Relaxed structures: Fm-3m PaN(100) on I4/mmm In(101)

5 cells of PaN(100) on 6 of In(101), with [011] along [11-1]; the film is strained by −1.4% and −4.8% in the plane and +2.8% along its normal. The learned potential PET-MAD placed the film on the substrate, for up to three pairs of terminations. DFT then relaxed up to 6 Å on each side of the interface, with the rest of the substrate held and the rest of the film rigid, and the same atoms of each slab alone.

The interface (30 In, 25 N and 25 Pa atoms), relaxed in r2SCAN+rVV10:
80
Lattice="-1.6535 2.8819 0 -14.8815 -8.6457 0 0 0 38.4" pbc="T T F"
In -13.228 -7.596 7.308
In -11.575 -4.714 7.308
In -8.268 -4.714 7.308
In -6.614 -1.832 7.308
In -3.307 -1.832 7.308
In -1.653 1.05 7.308
In -14.881 -8.582 10.015
In -13.228 -5.7 10.015
In -9.921 -5.7 10.015
In -8.267 -2.818 10.015
In -4.96 -2.818 10.015
In -3.307 0.064 10.015
In -14.881 -6.677 12.646
In -11.574 -6.677 12.646
In -9.921 -3.795 12.646
In -6.614 -3.795 12.646
In -4.961 -0.913 12.646
In -1.653 -0.913 12.646
In -11.676 -4.978 15.204
In -5.107 0.759 15.218
In -1.884 0.843 15.2
In -10.025 -2.055 15.273
In -6.788 -2.136 15.313
In -15.103 -5.003 15.363
In -12.981 -6.006 17.806
In -11.47 -3.179 17.775
In -3.315 -0.41 17.798
In -6.556 -0.317 17.806
In -0.661 1.033 17.899
In -8.169 -3.276 18.113
Pa -13.481 -4.448 20.789
Pa -4.58 0.716 20.779
Pa -10.511 -2.738 20.875
Pa -7.542 -1.009 20.875
Pa -1.588 2.452 20.852
N -14.141 -6.762 20.986
N -11.176 -5.036 20.962
N -8.201 -3.319 20.974
N -5.225 -1.582 20.971
N -2.264 0.138 20.98
N -13.495 -4.467 23.342
N -4.562 0.722 23.336
Pa -14.152 -6.769 23.409
Pa -11.183 -5.044 23.413
Pa -8.201 -3.314 23.424
N -10.52 -2.739 23.394
Pa -5.22 -1.581 23.413
N -7.535 -1.006 23.396
Pa -2.253 0.143 23.407
N -1.588 2.451 23.384
N -14.153 -6.772 25.911
N -11.177 -5.043 25.911
Pa -13.493 -4.467 25.91
N -8.201 -3.313 25.911
Pa -10.517 -2.737 25.91
N -5.224 -1.584 25.911
Pa -7.54 -1.008 25.91
N -2.248 0.145 25.911
Pa -4.564 0.721 25.91
Pa -1.588 2.45 25.91
Pa -14.152 -6.773 28.421
Pa -11.176 -5.044 28.421
Pa -8.2 -3.314 28.421
Pa -5.223 -1.585 28.421
Pa -2.247 0.144 28.421
N -13.495 -4.461 28.525
N -10.519 -2.732 28.525
N -7.543 -1.003 28.525
N -4.567 0.726 28.525
N -1.59 2.455 28.525
N -14.166 -6.765 30.939
N -11.19 -5.036 30.939
Pa -13.491 -4.464 30.883
N -8.213 -3.307 30.939
Pa -10.515 -2.735 30.883
N -5.237 -1.577 30.939
Pa -7.539 -1.006 30.883
N -2.261 0.152 30.939
Pa -4.562 0.723 30.883
Pa -1.586 2.452 30.883

The strained slab of Fm-3m PaN(100) alone (25 N and 25 Pa atoms), relaxed in r2SCAN+rVV10:
50
Lattice="-1.6535 2.8819 0 -14.8815 -8.6457 0 0 0 24" pbc="T T F"
N -14.159 -6.812 6.96
N -11.183 -5.083 6.96
Pa -13.497 -4.507 7.025
N -8.207 -3.354 6.96
Pa -10.521 -2.778 7.025
N -5.23 -1.625 6.96
Pa -7.545 -1.049 7.025
N -2.254 0.104 6.96
Pa -4.568 0.681 7.025
Pa -1.592 2.41 7.025
Pa -14.158 -6.813 9.502
Pa -11.182 -5.083 9.502
N -13.497 -4.507 9.484
Pa -8.206 -3.354 9.502
N -10.521 -2.778 9.484
Pa -5.23 -1.625 9.502
N -7.544 -1.049 9.484
Pa -2.253 0.104 9.502
N -4.568 0.68 9.484
N -1.592 2.409 9.484
N -14.157 -6.812 11.999
N -11.181 -5.083 11.999
Pa -13.497 -4.507 11.997
N -8.205 -3.354 11.999
Pa -10.521 -2.778 11.997
N -5.229 -1.625 11.999
Pa -7.544 -1.049 11.997
N -2.252 0.104 11.999
Pa -4.568 0.68 11.997
Pa -1.592 2.409 11.997
Pa -14.156 -6.813 14.508
Pa -11.18 -5.084 14.508
Pa -8.204 -3.355 14.508
Pa -5.227 -1.626 14.508
Pa -2.251 0.103 14.508
N -13.499 -4.502 14.613
N -10.523 -2.773 14.613
N -7.547 -1.044 14.613
N -4.571 0.685 14.613
N -1.594 2.415 14.613
N -14.17 -6.805 17.027
N -11.194 -5.076 17.027
Pa -13.495 -4.505 16.971
N -8.217 -3.347 17.027
Pa -10.519 -2.776 16.971
N -5.241 -1.618 17.027
Pa -7.543 -1.046 16.971
N -2.265 0.111 17.027
Pa -4.566 0.683 16.971
Pa -1.59 2.412 16.971
